Relaxed point defects in GaSeSiAs (P-6m2)

Each is one defect in a periodic cell, named by the atoms that it adds and removes. Nearby atoms may have rearranged, and its site needn't be the most stable one. Unless it was free, the lattice is the bulk crystal's, which may come from another functional.

One interstitial Si atom (As14Ga14Se14Si15, charge -1, atomic moments summing to 0.6 μB), relaxed in r2SCAN+rVV10:
57
Lattice="7.4008 6.4093 0 -1.8502 9.6139 0 0 0 16.0078" pbc="T T T"
Ga 5.554 9.617 1.036
Ga 5.578 15.83 0.989
Ga 2.029 3.207 1.11
Ga 0.103 6.349 1.1
Ga 3.777 6.403 1.113
Ga 1.874 9.576 1.091
Ga 3.777 12.773 1.087
Si 0.109 2.033 1.699
Se 1.965 5.319 2.31
Se 5.599 5.266 2.276
Se 0.052 8.478 2.266
Se 3.737 8.551 2.268
Se 1.98 11.687 2.307
Se 5.644 11.729 2.269
Se 6.865 8.33 3.802
As 1.807 3.271 5.837
As 3.636 6.485 5.829
As 3.634 12.875 5.847
As 7.36 6.417 5.909
As -0.071 6.453 5.86
As 1.766 9.658 5.852
As 5.429 9.729 5.939
Si -0.05 2.203 6.903
Si 1.814 5.4 6.916
Si 5.473 5.384 6.921
Si 1.804 11.797 6.925
Si -0.021 8.559 6.968
Si 3.606 8.596 6.95
Si 5.486 11.853 6.981
Si -0.046 2.179 9.251
Si 1.804 5.373 9.261
Si 5.493 5.375 9.268
Si -0.03 8.574 9.305
Si 3.638 8.58 9.289
Si 1.807 11.785 9.269
Si 5.502 11.811 9.312
As 1.789 3.24 10.333
As 3.633 6.444 10.342
As 7.334 6.454 10.326
As 5.49 9.651 10.337
As -0.04 6.442 10.371
As 1.796 9.67 10.365
As 3.624 12.868 10.359
Se 5.562 5.293 13.43
Se 0.108 8.484 13.431
Se 1.95 11.698 13.448
Se 1.942 5.324 13.477
Se 3.748 8.516 13.458
Se 5.633 11.763 13.457
Se 0.1 2.106 13.617
Ga -1.793 9.457 14.608
Ga 5.554 9.633 14.64
Ga 2.026 3.216 14.708
Ga 0.086 6.374 14.675
Ga 3.77 6.4 14.684
Ga 1.897 9.589 14.668
Ga 3.756 12.792 14.663

One interstitial Si atom (As14Ga14Se14Si15, charge -3, atomic moments summing to 0.4 μB), loosely relaxed in r2SCAN+rVV10:
57
Lattice="7.4008 6.4093 0 -1.8502 9.6139 0 0 0 16.0078" pbc="T T T"
Ga 0.165 6.465 0.947
Ga 1.365 8.823 1.117
Ga 5.324 9.636 1.082
Ga 3.564 12.654 1.149
Ga 1.753 3.093 1.192
Ga 3.536 6.263 1.208
Ga 5.428 15.912 1.288
Se 1.729 11.505 2.214
Se 5.568 11.783 2.194
Se -0.229 2.122 2.293
Se 5.387 5.197 2.336
Se 3.505 8.458 2.279
Se 1.718 5.188 2.4
Se -0.356 8.601 2.912
Si -0.348 10.496 4.333
As 1.816 9.822 5.565
As 3.757 6.547 5.72
As 3.81 12.931 5.749
As 1.894 3.37 5.8
As 0.08 6.553 5.808
As 5.603 9.709 5.802
As -1.58 9.696 6.231
Si 5.598 5.495 6.733
Si 1.943 5.506 6.836
Si 1.935 11.872 6.759
Si 5.65 11.867 6.845
Si 0.051 2.327 6.882
Si 3.707 8.619 6.881
Si 1.09 8.233 7.173
Si 5.631 5.467 9.085
Si 1.961 11.84 9.125
Si 0.092 2.304 9.206
Si 1.957 5.516 9.166
Si 3.832 8.649 9.194
Si 0.177 8.678 9.22
Si 5.648 11.87 9.193
As 0.063 0.122 10.176
As 1.973 3.342 10.207
As 3.768 12.966 10.191
As 0.078 6.526 10.278
As 3.821 6.516 10.256
As 2.002 9.769 10.318
As 5.649 9.752 10.305
Se 1.792 5.161 13.425
Se 5.271 11.592 13.369
Se -0.199 8.359 13.519
Se -0.169 1.982 13.649
Se 5.42 5.261 13.622
Se 3.467 8.381 13.6
Se 1.682 11.623 13.602
Ga -0.188 6.068 14.6
Ga 5.313 9.536 14.681
Ga 3.555 12.698 14.737
Ga 1.68 3.122 14.77
Ga 3.498 6.257 14.787
Ga 1.581 9.472 14.792
Ga 5.461 15.833 14.841

One interstitial As atom (As15Ga14Se14Si14, charge +1), relaxed in r2SCAN+rVV10:
57
Lattice="7.4008 6.4093 0 -1.8502 9.6139 0 0 0 16.0078" pbc="T T T"
Ga 3.972 12.99 1.046
Ga 2.077 3.341 1.132
Ga -1.696 9.71 1.141
Ga 2.048 9.738 1.133
Ga 0.189 6.472 1.152
Ga 3.879 6.521 1.183
Ga 5.651 9.771 1.172
Se 2.157 11.918 2.222
Se 0.204 2.262 2.318
Se 0.191 8.661 2.318
Se 2.037 5.441 2.372
Se 5.743 5.455 2.356
Se 3.865 8.66 2.382
Se 5.737 11.889 2.362
As 0.09 10.953 4.254
As 3.528 6.278 5.719
As 5.412 9.519 5.745
As -0.223 6.315 5.75
As 7.179 6.31 5.776
As 3.495 12.688 5.797
As 1.603 9.551 5.895
As 1.648 2.981 6.085
Si 1.67 5.302 6.797
Si 3.611 8.41 6.794
Si 5.322 5.214 6.898
Si -0.238 8.416 6.879
Si 5.369 11.639 6.865
Si -0.306 1.942 6.972
Si 1.778 11.63 7.028
Si 1.7 5.207 9.164
Si 5.37 5.181 9.236
Si -0.18 8.416 9.221
Si 3.552 8.408 9.162
Si 5.392 11.613 9.22
Si -0.198 1.974 9.298
Si 1.73 11.613 9.352
As 1.665 3.1 10.285
As -0.153 6.271 10.252
As 3.518 6.292 10.254
As 1.689 9.431 10.289
As 5.338 9.489 10.307
As 5.363 15.857 10.329
As 3.58 12.698 10.368
Se 5.691 5.496 13.509
Se 5.73 11.843 13.52
Se 0.16 2.256 13.57
Se 2.019 5.467 13.556
Se 0.146 8.66 13.555
Se 3.857 8.655 13.566
Se 2.013 11.862 13.55
Ga 2.012 3.332 14.724
Ga 0.15 6.524 14.726
Ga -1.715 9.727 14.724
Ga 1.998 9.726 14.726
Ga 5.697 9.729 14.739
Ga 3.891 12.969 14.651
Ga 3.853 6.525 14.759

One interstitial As atom (As15Ga14Se14Si14, charge -1), loosely relaxed in r2SCAN+rVV10:
57
Lattice="7.4008 6.4093 0 -1.8502 9.6139 0 0 0 16.0078" pbc="T T T"
Ga 5.527 9.663 0.935
Ga 2.076 3.257 1.036
Ga -1.784 9.433 1.02
Ga 0.076 6.369 1.093
Ga 3.762 6.429 1.097
Ga 1.884 9.594 1.077
Ga 3.769 12.814 1.082
As 0.097 2.105 1.685
Se 3.762 8.576 2.239
Se 5.618 11.736 2.238
Se 1.948 5.328 2.291
Se 5.606 5.326 2.28
Se 0.075 8.492 2.286
Se 1.961 11.718 2.294
Se 6.725 8.85 3.85
As 1.824 3.204 5.842
As 7.372 6.385 5.848
As -0.054 6.403 5.87
As 3.654 6.442 5.858
As 1.787 9.612 5.888
As 3.662 12.825 5.864
As 5.431 9.652 6.071
Si -0.021 2.121 6.912
Si 1.83 5.339 6.917
Si 5.521 5.348 6.922
Si -0.036 8.524 6.968
Si 3.589 8.526 7.014
Si 1.834 11.756 6.955
Si 5.509 11.811 7
Si -0.006 2.113 9.262
Si 1.835 5.318 9.265
Si 5.528 5.336 9.27
Si -0.012 8.529 9.308
Si 3.65 8.524 9.339
Si 1.839 11.737 9.295
Si 5.537 11.756 9.332
As 1.814 3.193 10.349
As -0.002 6.396 10.374
As 3.663 6.376 10.361
As 7.361 6.4 10.355
As 1.805 9.621 10.394
As 5.527 9.593 10.352
As 3.662 12.83 10.364
Se 5.554 5.343 13.443
Se 0.056 8.52 13.444
Se 3.695 8.537 13.413
Se 1.928 11.729 13.437
Se 5.595 11.814 13.419
Se 1.909 5.361 13.467
Se 0.064 2.134 13.565
Ga 1.978 3.235 14.642
Ga -1.817 9.529 14.626
Ga 5.505 9.669 14.558
Ga 0.046 6.396 14.666
Ga 3.741 6.438 14.671
Ga 1.866 9.614 14.656
Ga 3.73 12.834 14.657

One interstitial As atom (As15Ga14Se14Si14, charge -3), relaxed in r2SCAN+rVV10:
57
Lattice="7.4008 6.4093 0 -1.8502 9.6139 0 0 0 16.0078" pbc="T T T"
Ga -0.054 6.381 1.007
Ga 5.519 9.735 1.015
Ga 7.354 6.404 1.13
Ga 3.737 6.451 1.14
Ga 3.59 12.741 1.081
Ga 1.909 3.22 1.159
Ga 1.826 9.688 1.166
Se -0.068 2.209 2.216
Se -0.025 8.483 2.244
Se 5.543 5.349 2.323
Se 1.86 5.391 2.261
Se 3.721 8.62 2.272
Se 5.566 11.791 2.301
Se 1.728 11.691 2.569
As -0.071 10.697 4.174
As 1.779 9.591 5.749
As 1.889 3.17 5.784
As 0.05 6.378 5.9
As 3.686 6.407 5.937
As 5.588 9.577 5.886
As 3.727 12.791 5.912
As 5.506 15.956 5.929
Si 0.065 2.128 6.898
Si 0.004 8.499 6.922
Si 1.89 11.693 6.896
Si 5.607 11.713 6.932
Si 5.495 5.3 7.02
Si 1.885 5.354 7.048
Si 3.763 8.54 7.004
Si 0.068 2.151 9.247
Si 1.89 11.713 9.242
Si 5.558 5.313 9.338
Si 0.06 8.527 9.26
Si 3.803 8.488 9.326
Si 5.607 11.729 9.272
Si 1.916 5.405 9.351
As 1.902 3.2 10.341
As -1.806 9.622 10.318
As 1.899 9.586 10.349
As 3.729 12.761 10.332
As -0.011 6.422 10.376
As 5.616 9.611 10.362
As 3.77 6.398 10.492
Se 5.631 11.786 13.255
Se 5.587 5.502 13.427
Se 1.942 5.376 13.523
Se 3.691 8.608 13.534
Se 0.076 2.207 13.577
Se 0.043 8.622 13.558
Se 1.987 11.852 13.557
Ga -0.013 6.389 14.607
Ga 5.549 9.766 14.612
Ga 0.004 0.043 14.721
Ga 1.963 3.25 14.742
Ga 3.759 6.469 14.721
Ga 1.881 9.74 14.746
Ga 3.977 12.982 14.686

One interstitial As atom (As15Ga14Se14Si14, charge +2, atomic moments summing to 0.5 μB), relaxed in r2SCAN+rVV10:
57
Lattice="7.4008 6.4093 0 -1.8502 9.6139 0 0 0 16.0078" pbc="T T T"
Ga 2.023 3.319 1.128
Ga -1.749 9.657 1.137
Ga 2.007 9.686 1.143
Ga 3.913 12.961 1.14
Ga 0.15 6.406 1.183
Ga 3.835 6.485 1.211
Ga 5.57 9.745 1.201
Se 0.157 2.214 2.316
Se 0.14 8.626 2.335
Se 2.05 11.85 2.295
Se 1.999 5.394 2.41
Se 5.701 5.433 2.408
Se 3.81 8.622 2.424
Se 5.689 11.847 2.413
As 0.022 10.868 4.153
As 3.577 6.323 5.681
As -0.182 6.365 5.714
As 5.458 9.556 5.723
As 3.543 12.716 5.743
As 7.243 6.346 5.798
As 1.672 9.58 5.885
As 1.706 3.044 6.009
Si 5.367 5.224 6.845
Si 1.709 5.353 6.768
Si 3.651 8.441 6.777
Si 5.417 11.679 6.84
Si -0.22 2.014 6.948
Si -0.169 8.445 6.888
Si 1.81 11.678 6.99
Si 1.729 5.242 9.144
Si 5.418 5.233 9.198
Si -0.134 8.452 9.231
Si 3.578 8.455 9.15
Si 5.426 11.656 9.199
Si -0.151 2.038 9.281
Si 1.756 11.661 9.319
As -0.119 6.3 10.247
As 3.553 6.328 10.215
As 1.705 3.149 10.279
As 7.245 6.3 10.298
As 1.73 9.488 10.282
As 5.37 9.532 10.284
As 3.608 12.749 10.327
Se 0.12 2.217 13.583
Se 1.99 5.436 13.57
Se 5.66 5.436 13.551
Se 0.131 8.616 13.569
Se 3.839 8.615 13.583
Se 1.988 11.829 13.565
Se 5.69 11.818 13.587
Ga 1.978 3.294 14.719
Ga 0.133 6.49 14.75
Ga -1.737 9.681 14.723
Ga 1.979 9.691 14.731
Ga 3.833 12.92 14.721
Ga 3.824 6.49 14.783
Ga 5.671 9.687 14.764

One interstitial As atom (As15Ga14Se14Si14, charge -2, atomic moments summing to 0.5 μB), relaxed in r2SCAN+rVV10:
57
Lattice="7.4008 6.4093 0 -1.8502 9.6139 0 0 0 16.0078" pbc="T T T"
Ga 0.002 6.379 1.034
Ga 1.871 3.211 1.149
Ga 5.534 9.644 1.078
Ga 3.777 12.802 1.078
Ga 3.714 6.419 1.152
Ga -1.841 9.599 1.15
Ga 1.852 9.597 1.15
Se -0.013 2.152 2.301
Se 1.862 5.345 2.306
Se 5.566 5.33 2.315
Se 0.013 8.476 2.304
Se 3.717 8.562 2.325
Se 1.911 11.757 2.302
Se 5.603 11.755 2.312
As 0.015 10.68 4.193
As 1.899 3.228 5.773
As 1.841 9.625 5.828
As 0.038 6.419 5.898
As 3.674 6.439 5.909
As -1.816 9.638 5.863
As 5.593 9.624 5.87
As 3.729 12.843 5.882
Si 0.076 2.187 6.894
Si 0.027 8.54 6.925
Si 1.892 11.77 6.9
Si 5.589 11.762 6.923
Si 1.88 5.387 7.032
Si 5.505 5.366 6.972
Si 3.796 8.552 6.982
Si 0.06 2.175 9.24
Si 1.885 11.769 9.247
Si 5.54 5.341 9.295
Si 1.902 5.429 9.342
Si 3.79 8.529 9.308
Si 0.039 8.557 9.264
Si 5.59 11.764 9.268
As 0.014 0.031 10.307
As 1.888 3.233 10.344
As 1.885 9.629 10.324
As 5.609 9.643 10.344
As 3.725 12.811 10.34
As -0.021 6.45 10.373
As 3.761 6.437 10.456
Se 5.549 11.764 13.374
Se 1.918 5.334 13.5
Se 5.572 5.4 13.521
Se 0.008 8.561 13.544
Se 3.683 8.554 13.516
Se 0.016 2.168 13.561
Se 1.886 11.765 13.568
Ga -0.008 6.347 14.629
Ga 0.011 0.026 14.737
Ga 1.87 3.227 14.735
Ga 3.714 6.435 14.731
Ga 1.852 9.623 14.737
Ga 5.507 9.693 14.669
Ga 3.792 12.861 14.674

One interstitial Se atom (As14Ga14Se15Si14, charge +2), loosely relaxed in r2SCAN+rVV10:
57
Lattice="7.4008 6.4093 0 -1.8502 9.6139 0 0 0 16.0078" pbc="T T T"
Ga 0.221 6.473 1.024
Ga 3.952 12.914 0.951
Ga 1.855 3.293 1.119
Ga 3.867 6.409 1.102
Ga 1.994 9.501 1.104
Ga 5.683 9.548 1.05
Ga -1.705 9.616 1.115
Se 5.78 11.736 2.104
Se 2.039 11.791 2.079
Se 0.126 2.123 2.326
Se 5.706 5.328 2.287
Se 2.003 5.381 2.307
Se 0.141 8.542 2.325
Se 3.858 8.542 2.323
Se 3.572 11.891 4.137
As 3.396 6.396 5.739
As 7.143 6.366 5.733
As 1.587 3.171 5.756
As -0.289 6.359 5.751
As 1.531 9.582 5.786
As 5.286 9.584 5.754
As 3.336 12.729 6.322
Si -0.238 2.089 6.834
Si 1.585 5.301 6.849
Si 3.43 8.526 6.838
Si 5.274 5.452 6.864
Si -0.286 8.475 6.865
Si 1.38 11.595 7.018
Si 5.405 11.632 6.954
Si -0.24 2.088 9.196
Si 1.601 5.299 9.207
Si 5.304 5.318 9.225
Si -0.248 8.491 9.219
Si 3.436 8.514 9.195
Si 1.543 11.679 9.34
Si 5.324 11.689 9.304
As 1.538 3.194 10.327
As -0.236 6.379 10.311
As 3.433 6.381 10.263
As 7.154 6.377 10.274
As 1.585 9.529 10.333
As 5.286 9.532 10.285
As 3.432 12.792 10.28
Se 5.69 5.386 13.447
Se 0.139 2.123 13.523
Se 2.003 5.323 13.506
Se 3.81 8.53 13.476
Se 0.113 8.56 13.473
Se 1.97 11.736 13.509
Se 5.699 11.727 13.465
Ga 0.136 6.424 14.619
Ga 5.655 9.592 14.649
Ga 3.845 12.854 14.562
Ga 1.98 3.196 14.672
Ga 3.841 6.406 14.68
Ga -1.729 9.6 14.697
Ga 1.966 9.595 14.658

One interstitial Se atom (As14Ga14Se15Si14, charge +4), relaxed in r2SCAN+rVV10:
57
Lattice="7.4008 6.4093 0 -1.8502 9.6139 0 0 0 16.0078" pbc="T T T"
Ga 1.857 3.264 1.109
Ga 7.365 6.406 1.111
Ga 1.907 9.601 1.125
Ga 0.047 6.311 1.234
Ga 3.703 6.429 1.245
Ga 5.436 9.652 1.237
Ga 3.78 12.923 1.222
Se 0.029 2.139 2.302
Se 0.01 8.583 2.302
Se 1.856 11.762 2.294
Se 1.886 5.309 2.45
Se 5.592 5.394 2.444
Se 5.557 11.771 2.426
Se 3.669 8.562 2.469
Se -0.006 10.704 4.16
As 3.692 6.405 5.598
As -0.066 6.449 5.682
As 5.596 9.622 5.67
As 3.657 12.748 5.684
As -1.815 9.641 5.941
As 1.777 9.639 5.933
As 1.835 3.113 5.972
Si 5.468 5.264 6.727
Si 1.835 5.434 6.716
Si 3.795 8.5 6.726
Si 5.544 11.739 6.809
Si -0.089 2.157 6.969
Si -0.005 8.458 6.964
Si 1.919 11.76 6.977
Si 1.839 5.298 9.107
Si 5.583 5.318 9.118
Si 3.689 8.543 9.12
Si 5.551 11.731 9.181
Si -0.026 2.128 9.303
Si -0.003 8.505 9.3
Si 1.88 11.727 9.317
As 3.69 6.387 10.103
As 1.836 3.231 10.279
As 0.011 6.333 10.263
As 7.353 6.377 10.295
As 1.872 9.56 10.302
As 5.473 9.613 10.271
As 3.736 12.851 10.272
Se -0.003 2.17 13.561
Se 1.867 5.387 13.587
Se 5.53 5.353 13.589
Se 3.739 8.544 13.588
Se 0.011 8.551 13.578
Se 1.871 11.762 13.569
Se 5.561 11.762 13.703
Ga 1.852 3.233 14.699
Ga 7.391 6.433 14.697
Ga 1.872 9.618 14.713
Ga 3.7 6.43 14.81
Ga 0.033 6.453 14.777
Ga 5.562 9.592 14.788
Ga 3.663 12.852 14.769

One interstitial Se atom (As14Ga14Se15Si14, charge -2), relaxed in r2SCAN+rVV10:
57
Lattice="7.4008 6.4093 0 -1.8502 9.6139 0 0 0 16.0078" pbc="T T T"
Ga -0.016 6.38 1.005
Ga 5.504 9.663 1.01
Ga 3.75 12.844 1.009
Ga 1.856 3.228 1.095
Ga 3.697 6.429 1.117
Ga 7.388 6.427 1.125
Ga 1.831 9.622 1.121
Se -0.058 2.204 2.218
Se -0.009 8.474 2.234
Se 1.921 11.804 2.219
Se 5.552 5.346 2.282
Se 1.846 5.354 2.27
Se 3.702 8.576 2.279
Se 5.56 11.767 2.251
Se -0.009 10.695 4.154
As 1.863 3.24 5.832
As 1.846 9.572 5.823
As 0.017 6.384 5.916
As 5.534 9.586 5.899
As 3.698 12.821 5.913
As 5.509 15.981 5.856
As 3.679 6.4 5.971
Si 0.033 2.125 6.885
Si -0.009 8.526 6.917
Si 1.86 11.716 6.899
Si 5.562 11.727 6.939
Si 5.515 5.318 7.045
Si 3.733 8.523 7.041
Si 1.862 5.35 7.059
Si 0.023 2.12 9.24
Si 1.858 11.719 9.25
Si 0.011 8.528 9.26
Si 5.56 11.729 9.285
Si 5.515 5.3 9.36
Si 1.872 5.372 9.373
Si 3.755 8.497 9.362
As -1.848 9.609 10.343
As 1.854 3.173 10.351
As -0.04 6.422 10.376
As 1.844 9.601 10.356
As 5.595 9.607 10.369
As 3.686 12.755 10.369
As 3.71 6.395 10.496
Se 5.547 11.765 13.348
Se -0.001 2.163 13.519
Se 1.89 5.343 13.469
Se 5.56 5.409 13.48
Se -0.017 8.566 13.519
Se 3.652 8.551 13.478
Se 1.867 11.763 13.524
Ga -0.023 6.357 14.607
Ga 5.484 9.679 14.612
Ga 3.771 12.866 14.615
Ga 1.852 3.229 14.689
Ga 3.697 6.43 14.696
Ga 7.39 6.439 14.715
Ga 1.828 9.627 14.709

One interstitial Se atom (As14Ga14Se15Si14, charge +1, atomic moments summing to 0.6 μB), loosely relaxed in r2SCAN+rVV10:
57
Lattice="7.4008 6.4093 0 -1.8502 9.6139 0 0 0 16.0078" pbc="T T T"
Ga 3.739 12.851 0.948
Ga 1.798 3.229 1.011
Ga 0.114 6.434 0.996
Ga 3.741 6.403 1.039
Ga 1.879 9.532 1.028
Ga 5.575 9.511 0.997
Ga -1.805 9.597 1.039
Se 5.639 11.707 2.029
Se 1.857 11.739 2.075
Se 0.03 2.109 2.246
Se 1.904 5.328 2.241
Se 5.596 5.333 2.202
Se 0.037 8.519 2.255
Se 3.737 8.53 2.257
Se 3.761 12.154 4.244
As 1.688 3.194 5.808
As -0.197 6.373 5.814
As 3.508 6.401 5.781
As 7.232 6.384 5.784
As 1.644 9.599 5.805
As 5.385 9.609 5.812
As 3.503 12.759 6.438
Si -0.146 2.106 6.888
Si 1.689 5.327 6.898
Si 5.377 5.478 6.946
Si -0.179 8.505 6.902
Si 3.53 8.535 6.881
Si 1.51 11.62 7.037
Si 5.531 11.632 7.053
Si -0.144 2.093 9.248
Si 3.547 8.526 9.239
Si 1.702 5.303 9.253
Si 5.408 5.346 9.289
Si -0.157 8.493 9.255
Si 1.637 11.691 9.362
Si 5.447 11.682 9.378
As 3.525 6.397 10.314
As 7.263 6.387 10.338
As 3.529 12.797 10.309
As 1.639 3.197 10.372
As -0.119 6.389 10.373
As 1.679 9.54 10.355
As 5.392 9.526 10.362
Se 0.028 2.102 13.427
Se 1.891 5.319 13.425
Se 5.58 5.354 13.417
Se 0.019 8.53 13.422
Se 3.712 8.516 13.422
Se 1.867 11.72 13.45
Se 5.592 11.717 13.449
Ga 1.853 3.19 14.599
Ga 0.046 6.399 14.591
Ga 3.72 6.393 14.621
Ga -1.822 9.591 14.624
Ga 1.865 9.575 14.611
Ga 5.563 9.56 14.594
Ga 3.723 12.827 14.557

One interstitial Se atom (As14Ga14Se15Si14, charge -1, atomic moments summing to 0.6 μB), loosely relaxed in r2SCAN+rVV10:
57
Lattice="7.4008 6.4093 0 -1.8502 9.6139 0 0 0 16.0078" pbc="T T T"
Ga 0.076 6.227 1.007
Ga 3.858 12.737 1.012
Ga 1.947 3.101 1.108
Ga 3.776 6.296 1.132
Ga -1.791 9.482 1.107
Ga 1.917 9.483 1.099
Ga 5.562 9.529 1.067
Se 0.04 2.047 2.226
Se 0.075 8.328 2.199
Se 2.033 11.67 2.186
Se 1.927 5.223 2.292
Se 5.633 5.219 2.301
Se 3.766 8.439 2.31
Se 5.647 11.645 2.271
Se 0.08 10.621 4.204
As 1.784 3.386 5.86
As -0.082 6.524 5.893
As 3.581 6.513 5.907
As 7.269 6.512 5.88
As 1.74 9.734 5.923
As 5.484 9.731 5.854
As 3.62 12.949 5.878
Si -0.047 2.267 6.901
Si -0.121 8.642 6.945
Si 1.786 11.904 6.937
Si 5.474 11.861 6.928
Si 5.408 5.449 7.008
Si 1.765 5.49 7.028
Si 3.714 8.626 6.975
Si -0.048 2.231 9.248
Si 5.447 5.415 9.332
Si -0.077 8.635 9.283
Si 3.675 8.615 9.305
Si 5.485 11.838 9.276
Si 1.787 11.852 9.278
Si 1.792 5.469 9.352
As 7.315 6.517 10.345
As 1.778 9.706 10.329
As 5.505 9.709 10.347
As 1.772 3.293 10.361
As -0.107 6.518 10.373
As 3.631 6.518 10.441
As 3.628 12.884 10.372
Se 5.612 11.639 13.394
Se 0.067 2.056 13.529
Se 1.958 5.239 13.481
Se 5.611 5.294 13.475
Se 3.747 8.449 13.492
Se 0.056 8.46 13.509
Se 1.926 11.656 13.519
Ga 0.052 6.264 14.608
Ga 3.817 12.758 14.615
Ga 1.919 3.119 14.697
Ga 3.763 6.328 14.708
Ga -1.801 9.523 14.696
Ga 1.906 9.515 14.692
Ga 5.574 9.55 14.658

Ga in place of one As atom (As13Ga15Se14Si14, charge -2), loosely relaxed in r2SCAN+rVV10:
56
Lattice="7.4008 6.4093 0 -1.8502 9.6139 0 0 0 16.0078" pbc="T T T"
Ga 1.861 3.206 1.22
Ga 0.02 6.429 1.222
Ga 3.726 6.41 1.233
Ga 1.869 9.612 1.22
Ga 5.57 9.628 1.219
Ga 3.706 12.835 1.222
Ga -1.839 9.617 1.276
Se 0.022 2.157 2.43
Se 1.873 5.344 2.407
Se 0.035 8.551 2.439
Se 3.728 8.558 2.411
Se 1.875 11.754 2.408
Se 5.573 11.762 2.404
Se 5.571 5.344 2.46
Ga 7.371 6.392 5.46
As 1.85 3.224 5.797
As -0.012 6.384 5.804
As 3.647 6.41 5.795
As 1.845 9.585 5.785
As 5.543 9.637 5.79
As 3.65 12.813 5.786
Si 0.009 2.048 6.742
Si 5.59 5.375 6.751
Si 3.716 8.545 6.823
Si -0.074 8.569 6.753
Si 1.837 11.718 6.825
Si 5.524 11.759 6.826
Si 1.843 5.333 6.864
Si -0.004 2.142 9.099
Si 5.527 5.332 9.107
Si -0.002 8.53 9.108
Si 1.843 5.339 9.21
Si 3.701 8.544 9.18
Si 1.838 11.745 9.181
Si 5.541 11.749 9.182
As 7.376 6.409 10.196
As 1.817 9.607 10.24
As 5.543 9.61 10.245
As 3.674 12.827 10.248
As 1.818 3.189 10.259
As -0.033 6.425 10.261
As 3.694 6.417 10.259
Se 0.018 2.127 13.625
Se 1.875 5.345 13.613
Se 5.579 5.355 13.629
Se 3.719 8.548 13.602
Se 0.011 8.559 13.622
Se 1.872 11.754 13.591
Se 5.571 11.757 13.596
Ga 1.865 3.203 14.799
Ga 0.01 6.414 14.8
Ga 3.71 6.42 14.81
Ga -1.838 9.616 14.846
Ga 1.866 9.623 14.799
Ga 5.556 9.625 14.798
Ga 3.711 12.816 14.799

Ga in place of one As atom (As13Ga15Se14Si14, charge -1, atomic moments summing to 0.4 μB), relaxed in r2SCAN+rVV10:
56
Lattice="7.4008 6.4093 0 -1.8502 9.6139 0 0 0 16.0078" pbc="T T T"
Ga 1.869 3.208 1.236
Ga 0.026 6.432 1.235
Ga 3.732 6.416 1.24
Ga -1.827 9.629 1.248
Ga 1.876 9.618 1.234
Ga 5.581 9.626 1.236
Ga 3.725 12.835 1.24
Se 0.031 2.148 2.441
Se 1.882 5.349 2.416
Se 5.588 5.354 2.445
Se 0.032 8.562 2.438
Se 3.737 8.558 2.421
Se 1.883 11.758 2.418
Se 5.586 11.763 2.419
As 1.867 3.227 5.743
As 3.619 6.429 5.739
As 1.858 9.574 5.746
As 5.528 9.662 5.746
As 3.619 12.792 5.746
As -0.03 6.351 5.751
Ga 7.366 6.396 5.872
Si 0.003 2.182 6.743
Si 5.462 5.311 6.746
Si 1.837 5.329 6.823
Si 0.016 8.492 6.751
Si 3.727 8.548 6.804
Si 1.819 11.696 6.81
Si 5.501 11.772 6.812
Si -0.01 2.155 9.099
Si 5.496 5.316 9.1
Si 0.004 8.515 9.103
Si 1.836 5.331 9.175
Si 3.692 8.537 9.158
Si 1.827 11.726 9.165
Si 5.521 11.749 9.165
As 7.363 6.4 10.145
As 1.82 3.191 10.24
As -0.039 6.409 10.235
As 3.676 6.411 10.24
As 1.815 9.593 10.231
As 5.528 9.609 10.226
As 3.654 12.819 10.237
Se 0.031 2.141 13.619
Se 1.882 5.348 13.63
Se 5.585 5.357 13.619
Se 0.026 8.563 13.618
Se 3.733 8.554 13.622
Se 1.887 11.759 13.627
Se 5.582 11.762 13.628
Ga 1.869 3.206 14.812
Ga 0.024 6.43 14.812
Ga 3.726 6.418 14.816
Ga -1.829 9.625 14.82
Ga 1.873 9.619 14.811
Ga 5.576 9.622 14.812
Ga 3.724 12.838 14.815

Ga in place of one Se atom (As14Ga15Se13Si14, charge +1), relaxed in r2SCAN+rVV10:
56
Lattice="7.4008 6.4093 0 -1.8502 9.6139 0 0 0 16.0078" pbc="T T T"
Ga 0.086 0.259 1.123
Ga 1.625 2.966 1.067
Ga 3.753 6.319 1.202
Ga -0.023 6.462 1.182
Ga 5.892 9.331 1.16
Ga 1.957 9.601 1.247
Ga 3.696 12.879 1.179
Se 1.784 5.182 2.285
Se 5.564 11.64 2.265
Se 1.777 11.812 2.332
Se 5.714 5.432 2.372
Se 3.854 8.46 2.378
Se 0.002 8.628 2.387
Ga -0.079 3.474 3.694
As 3.649 6.409 5.733
As 1.808 9.621 5.73
As 3.668 12.834 5.735
As 1.8 3.204 5.841
As -0.045 6.422 5.751
As 7.347 6.45 5.759
As 5.5 9.62 5.869
Si 1.82 5.37 6.843
Si 5.516 5.351 6.823
Si 3.623 8.519 6.844
Si -0.034 8.568 6.812
Si 1.866 11.734 6.833
Si -0.032 2.119 6.922
Si 5.519 11.79 6.853
Si 5.518 5.341 9.181
Si 1.827 5.355 9.196
Si -0.025 8.549 9.175
Si 3.662 8.543 9.197
Si 1.831 11.748 9.191
Si 5.523 11.765 9.203
Si -0.03 2.135 9.259
As 1.829 3.223 10.264
As -0.038 6.427 10.263
As 3.667 6.416 10.27
As 7.359 6.387 10.267
As 1.802 9.621 10.262
As 5.488 9.632 10.269
As 3.654 12.83 10.266
Se 0.034 2.092 13.377
Se 1.873 5.329 13.583
Se 5.589 5.319 13.565
Se 0.076 8.542 13.585
Se 3.748 8.5 13.624
Se 1.912 11.709 13.598
Se 5.59 11.717 13.624
Ga 1.817 3.14 14.643
Ga 5.665 9.529 14.715
Ga -1.808 9.645 14.682
Ga 3.726 6.349 14.778
Ga 0.027 6.42 14.771
Ga 1.911 9.587 14.82
Ga 3.733 12.817 14.765
